Relaxed structures from a DFT study of HfCl4 adsorbed on fluorinated α-Al2O3(0001), with 5.1 terminal F and 5.1 bridging F per nm²

They can include metastable forms and reference structures, such as a clean host or a free molecule. Learned potentials proposed many of the starting structures, and made any amorphous part.

A slab (Al56Cl4F28HfO70), relaxed in r2SCAN+rVV10 with the first 42 atoms held:
159
Lattice="12.5758 0 0 -6.2879 10.891 0 0 0 32" pbc="T T F"
F 8.126 1.446 5.001
F 3.639 3.002 5.001
F -0.848 4.56 5
F 7.23 6.113 5.001
F 2.74 7.672 5
F -1.755 9.225 5
F 6.331 10.783 5
Al 0.031 0.167 6.603
Al 8.114 1.724 6.604
Al 3.624 3.28 6.603
Al -0.867 4.836 6.604
Al 7.217 6.391 6.604
Al 2.726 7.947 6.604
Al -1.766 9.503 6.603
F 8.436 0.029 7.319
F 3.944 1.585 7.319
F -0.547 3.14 7.318
F 7.538 4.697 7.318
F 3.046 6.253 7.318
F -1.444 7.808 7.318
F 6.639 9.364 7.318
O 11.106 0.622 7.385
O 1.325 1.072 7.357
O 6.614 2.178 7.385
O 9.409 2.628 7.357
O 2.123 3.734 7.385
O 4.918 4.184 7.357
O -2.368 5.29 7.385
O 0.427 5.74 7.357
O 5.716 6.846 7.385
O -4.065 7.295 7.357
O 1.225 8.402 7.385
O 4.02 8.852 7.357
O -3.267 9.957 7.385
O -0.472 10.407 7.357
Al 5.508 1.033 8.221
Al 1.017 2.589 8.221
Al 9.102 4.145 8.221
Al 4.61 5.701 8.221
Al 0.118 7.257 8.221
Al -4.372 8.813 8.221
Al 3.712 10.369 8.221
Al 2.663 0.47 8.542
Al 10.748 2.026 8.542
Al 6.256 3.582 8.542
Al 1.763 5.138 8.544
Al -2.727 6.693 8.543
Al 5.358 8.249 8.542
Al 0.865 9.804 8.543
O 4.289 0.109 9.469
O 6.813 0.526 9.488
O 9.611 0.9 9.468
O -0.202 1.665 9.469
O 2.322 2.082 9.488
O 5.119 2.456 9.467
O 7.883 3.22 9.466
O 10.407 3.635 9.487
O 0.626 4.011 9.469
O 3.39 4.778 9.468
O 5.913 5.195 9.485
O 8.713 5.567 9.464
O -1.1 6.335 9.467
O 1.423 6.749 9.489
O 4.22 7.124 9.468
O 6.982 7.891 9.465
O -3.067 8.306 9.486
O -0.271 8.679 9.47
O 2.492 9.445 9.469
O 5.016 9.861 9.489
O -4.762 10.236 9.468
Al 0.015 0.01 10.296
Al 8.101 1.566 10.293
Al 3.608 3.123 10.293
Al -0.887 4.679 10.298
Al 7.201 6.234 10.295
Al 2.708 7.788 10.295
Al -1.783 9.342 10.298
Al 5.377 1.029 10.819
Al 0.883 2.587 10.821
Al 8.969 4.144 10.824
Al 4.48 5.7 10.82
Al -0.02 7.253 10.825
Al -4.505 8.809 10.818
Al 3.58 10.366 10.821
O 8.353 0.14 11.647
O 11.156 0.514 11.629
O 6.661 2.072 11.629
O 2.17 3.626 11.629
O 4.694 4.042 11.648
O 7.45 4.807 11.632
O -2.312 5.178 11.62
O 5.764 6.737 11.631
O 8.286 7.16 11.637
O 1.27 8.294 11.632
O -3.22 9.85 11.63
O 1.104 0.93 11.653
O 3.867 1.695 11.65
O 9.187 2.489 11.654
O -0.626 3.248 11.659
O 0.206 5.597 11.651
O 2.968 6.364 11.653
O -1.532 7.913 11.66
O 3.797 8.709 11.653
O 6.561 9.475 11.653
O -0.694 10.264 11.652
Al 2.732 0.569 12.576
Al 10.813 2.125 12.585
Al 6.328 3.691 12.573
Al 1.829 5.239 12.579
Al -2.683 6.774 12.602
Al 5.429 8.344 12.578
Al 0.932 9.907 12.578
Al 12.461 0.004 12.89
Al 7.964 1.569 12.885
Al 3.479 3.12 12.886
Al -1.022 4.677 12.891
Al 7.09 6.222 12.892
Al 2.58 7.788 12.89
Al -1.916 9.333 12.89
O 6.864 0.424 13.737
O 2.373 1.976 13.733
O 5.965 5.09 13.731
F 8.662 5.687 13.713
O 1.475 6.647 13.738
O -3.023 8.203 13.742
O 5.066 9.752 13.737
F 9.546 1 13.765
O -0.42 1.518 13.768
F 5.041 2.571 13.801
O 7.655 3.089 13.763
O 10.462 3.539 13.754
F 0.554 4.128 13.801
O 3.17 4.633 13.762
O -1.314 6.191 13.765
F 4.141 7.236 13.815
O 6.763 7.74 13.763
F -0.346 8.795 13.813
O 2.272 9.303 13.766
F -4.84 10.345 13.814
O -2.219 10.854 13.761
Al 5.358 0.879 14.504
Al 0.873 2.434 14.505
Al 4.465 5.542 14.507
Al -0.027 7.1 14.512
Al -4.525 8.648 14.517
Al 3.566 10.214 14.51
Al 8.984 3.803 14.666
F 9.152 2.498 15.886
F 5.334 1.175 16.108
F 0.861 2.728 16.108
F 4.48 5.775 16.121
F -0.057 7.341 16.125
F -4.542 8.889 16.129
F 3.555 10.498 16.117
Cl 8.819 5.106 16.461
Hf 9.121 2.957 17.959
Cl 7.61 1.298 18.384
Cl 11.238 2.209 18.353
Cl 8.733 4.415 19.707

A slab (Al56Cl4F28HfO70), relaxed in r2SCAN+rVV10 with the first 42 atoms held:
159
Lattice="12.5758 0 0 -6.2879 10.891 0 0 0 32" pbc="T T F"
F 8.126 1.446 5.001
F 3.639 3.002 5.001
F -0.848 4.56 5
F 7.23 6.113 5.001
F 2.74 7.672 5
F -1.755 9.225 5
F 6.331 10.783 5
Al 0.031 0.167 6.603
Al 8.114 1.724 6.604
Al 3.624 3.28 6.603
Al -0.867 4.836 6.604
Al 7.217 6.391 6.604
Al 2.726 7.947 6.604
Al -1.766 9.503 6.603
F 8.436 0.029 7.319
F 3.944 1.585 7.319
F -0.547 3.14 7.318
F 7.538 4.697 7.318
F 3.046 6.253 7.318
F -1.444 7.808 7.318
F 6.639 9.364 7.318
O 11.106 0.622 7.385
O 1.325 1.072 7.357
O 6.614 2.178 7.385
O 9.409 2.628 7.357
O 2.123 3.734 7.385
O 4.918 4.184 7.357
O -2.368 5.29 7.385
O 0.427 5.74 7.357
O 5.716 6.846 7.385
O -4.065 7.295 7.357
O 1.225 8.402 7.385
O 4.02 8.852 7.357
O -3.267 9.957 7.385
O -0.472 10.407 7.357
Al 5.508 1.033 8.221
Al 1.017 2.589 8.221
Al 9.102 4.145 8.221
Al 4.61 5.701 8.221
Al 0.118 7.257 8.221
Al -4.372 8.813 8.221
Al 3.712 10.369 8.221
Al 2.664 0.47 8.542
Al 10.748 2.027 8.541
Al 6.256 3.582 8.542
Al 1.762 5.137 8.544
Al -2.727 6.693 8.543
Al 5.358 8.249 8.541
Al 0.865 9.804 8.543
O 4.29 0.109 9.47
O 6.813 0.526 9.487
O 9.612 0.9 9.466
O -0.201 1.666 9.469
O 2.322 2.082 9.489
O 5.118 2.456 9.467
O 7.883 3.22 9.465
O 10.408 3.635 9.488
O 0.625 4.011 9.471
O 3.389 4.778 9.468
O 5.913 5.195 9.484
O 8.714 5.567 9.464
O -1.1 6.334 9.469
O 1.423 6.749 9.488
O 4.22 7.124 9.466
O 6.983 7.892 9.462
O -3.066 8.308 9.486
O -0.271 8.679 9.47
O 2.492 9.445 9.467
O 5.017 9.861 9.487
O -4.76 10.237 9.467
Al 0.016 0.009 10.293
Al 8.101 1.566 10.29
Al 3.608 3.123 10.294
Al -0.888 4.679 10.302
Al 7.202 6.236 10.292
Al 2.708 7.788 10.294
Al -1.781 9.342 10.3
Al 5.376 1.03 10.819
Al 0.882 2.587 10.823
Al 8.969 4.144 10.823
Al 4.48 5.7 10.819
Al -0.02 7.251 10.826
Al -4.501 8.81 10.817
Al 3.582 10.365 10.818
O 8.356 0.141 11.644
O 11.157 0.513 11.626
O 6.661 2.073 11.627
O 2.169 3.625 11.632
O 4.693 4.042 11.648
O 7.448 4.808 11.626
O -2.311 5.173 11.623
O 5.765 6.738 11.627
O 8.287 7.163 11.631
O 1.271 8.294 11.631
O 3.797 8.709 11.649
O 6.564 9.475 11.647
O -3.217 9.852 11.634
O 1.106 0.93 11.653
O 3.866 1.694 11.656
O 9.188 2.488 11.655
O -0.628 3.247 11.665
O 0.206 5.595 11.653
O 2.967 6.363 11.652
O -1.531 7.913 11.661
O -0.693 10.265 11.653
Al 2.731 0.569 12.583
Al 10.812 2.12 12.587
Al 6.327 3.694 12.569
Al 1.828 5.239 12.578
Al -2.683 6.774 12.603
Al 5.431 8.343 12.571
Al 0.936 9.907 12.573
Al 12.465 0.002 12.884
Al 7.967 1.572 12.879
Al 3.476 3.12 12.888
Al -1.028 4.671 12.901
Al 7.091 6.224 12.888
Al 2.581 7.786 12.888
Al -1.913 9.335 12.894
O 6.871 0.424 13.729
O 2.371 1.977 13.742
O 5.964 5.092 13.728
F 8.666 5.694 13.686
O 1.475 6.646 13.737
O -3.02 8.205 13.745
O 5.072 9.749 13.726
F 9.545 1 13.77
O -0.422 1.512 13.765
F 5.039 2.571 13.805
O 7.655 3.094 13.755
O 10.457 3.526 13.773
F 0.551 4.122 13.811
O 3.17 4.634 13.763
O -1.314 6.189 13.768
F 4.143 7.237 13.808
O 6.765 7.741 13.758
F -0.344 8.795 13.812
O 2.275 9.302 13.763
F -4.835 10.345 13.809
O -2.211 10.857 13.773
Al 5.373 0.883 14.501
Al 0.865 2.429 14.511
Al 4.466 5.545 14.507
Al -0.026 7.099 14.513
Al -4.524 8.645 14.518
Al 3.575 10.208 14.5
Al 8.976 3.809 14.674
F 8.978 2.461 15.922
F 5.454 1.208 16.102
F 0.811 2.692 16.12
F 4.457 5.797 16.118
F -0.048 7.353 16.124
F -4.546 8.907 16.127
F 3.608 10.483 16.106
Cl 8.819 5.136 16.41
Hf 8.301 2.864 17.847
Cl 6.228 3.762 18.229
Cl 7.991 0.659 18.372
Cl 9.807 3.567 19.422

A slab (Al56Cl4F28HfO70), relaxed in r2SCAN+rVV10 with the first 42 atoms held:
159
Lattice="12.5758 0 0 -6.2879 10.891 0 0 0 32" pbc="T T F"
F 8.126 1.446 5.001
F 3.639 3.002 5.001
F -0.848 4.56 5
F 7.23 6.113 5.001
F 2.74 7.672 5
F -1.755 9.225 5
F 6.331 10.783 5
Al 0.031 0.167 6.603
Al 8.114 1.724 6.604
Al 3.624 3.28 6.603
Al -0.867 4.836 6.604
Al 7.217 6.391 6.604
Al 2.726 7.947 6.604
Al -1.766 9.503 6.603
F 8.436 0.029 7.319
F 3.944 1.585 7.319
F -0.547 3.14 7.318
F 7.538 4.697 7.318
F 3.046 6.253 7.318
F -1.444 7.808 7.318
F 6.639 9.364 7.318
O 11.106 0.622 7.385
O 1.325 1.072 7.357
O 6.614 2.178 7.385
O 9.409 2.628 7.357
O 2.123 3.734 7.385
O 4.918 4.184 7.357
O -2.368 5.29 7.385
O 0.427 5.74 7.357
O 5.716 6.846 7.385
O -4.065 7.295 7.357
O 1.225 8.402 7.385
O 4.02 8.852 7.357
O -3.267 9.957 7.385
O -0.472 10.407 7.357
Al 5.508 1.033 8.221
Al 1.017 2.589 8.221
Al 9.102 4.145 8.221
Al 4.61 5.701 8.221
Al 0.118 7.257 8.221
Al -4.372 8.813 8.221
Al 3.712 10.369 8.221
Al 2.661 0.47 8.545
Al 10.745 2.025 8.546
Al 6.258 3.582 8.541
Al 1.764 5.136 8.537
Al -2.727 6.693 8.545
Al 5.361 8.251 8.54
Al 0.865 9.807 8.54
O 4.288 0.106 9.466
O 6.815 0.522 9.486
O 9.609 0.9 9.471
O -0.204 1.666 9.472
O 2.319 2.081 9.482
O 5.121 2.454 9.46
O 7.886 3.226 9.466
O 10.407 3.641 9.494
O 0.627 4.011 9.468
O 3.39 4.781 9.452
O 5.921 5.199 9.482
O 8.717 5.57 9.475
O -1.102 6.331 9.473
O 1.421 6.746 9.48
O 4.225 7.127 9.46
O 6.986 7.891 9.474
O -3.069 8.306 9.492
O -0.274 8.677 9.465
O 2.494 9.445 9.465
O 5.018 9.861 9.492
O -4.766 10.234 9.477
Al 0.01 0.013 10.31
Al 8.095 1.571 10.304
Al 3.61 3.125 10.283
Al -0.88 4.672 10.302
Al 7.204 6.232 10.3
Al 2.709 7.786 10.271
Al -1.783 9.346 10.293
Al 5.378 1.035 10.822
Al 0.883 2.579 10.822
Al 8.971 4.143 10.832
Al 4.492 5.699 10.807
Al -0.019 7.251 10.812
Al -4.515 8.813 10.83
Al 3.581 10.368 10.824
O 11.157 0.512 11.633
O 3.854 1.688 11.622
O 6.684 2.062 11.611
O 2.174 3.619 11.615
O 4.696 4.053 11.611
O 2.974 6.359 11.616
O 5.768 6.744 11.63
O 1.27 8.288 11.607
O -3.227 9.852 11.645
O -0.702 10.262 11.646
O 8.357 0.134 11.653
O 1.099 0.927 11.659
O 9.195 2.487 11.654
O -0.625 3.251 11.663
O 7.459 4.806 11.658
O -2.316 5.191 11.659
O 0.203 5.596 11.652
O 8.291 7.159 11.663
O -1.526 7.916 11.661
O 3.799 8.71 11.653
O 6.548 9.473 11.682
Al 1.855 5.217 12.537
Al 2.736 0.583 12.583
Al 10.804 2.12 12.597
Al 6.308 3.659 12.593
Al -2.661 6.8 12.593
Al 5.41 8.348 12.609
Al 0.925 9.909 12.557
Al 2.596 7.771 12.841
Al 12.435 0.004 12.913
Al 7.969 1.55 12.908
Al 3.507 3.107 12.873
Al -1.002 4.676 12.906
Al 7.069 6.229 12.888
Al -1.922 9.362 12.893
F 5.087 2.607 13.628
O 6.843 0.413 13.739
O 2.381 1.983 13.728
O 3.177 4.623 13.735
O 5.976 5.091 13.736
O 1.514 6.611 13.684
O 2.227 9.252 13.74
F 9.569 0.995 13.774
O -0.416 1.526 13.777
O 7.678 3.073 13.765
O 10.464 3.541 13.752
F 0.561 4.125 13.814
F 8.652 5.691 13.813
O -1.278 6.201 13.822
F 4.16 7.207 13.769
O 6.76 7.747 13.777
O -3.011 8.205 13.752
F -0.346 8.773 13.772
O 5.011 9.779 13.784
F -4.856 10.346 13.835
O -2.209 10.872 13.788
Al 0.058 7.131 14.44
Al 0.886 2.436 14.506
Al 8.954 3.985 14.517
Al 4.469 5.501 14.509
Al -4.521 8.657 14.517
Al 3.473 10.11 14.622
Al 5.387 0.794 14.677
F 2.393 10.861 15.817
F 5.246 1.888 15.909
F 0.574 7.629 15.972
F 0.844 2.681 16.119
F 8.972 4.264 16.124
F 4.426 5.722 16.124
F -4.525 8.903 16.132
Cl 3.771 8.655 16.436
Cl -0.738 10.062 16.505
Hf 1.513 9.422 17.24
Cl 8.132 0.221 18.747
Cl 1.339 7.767 18.828
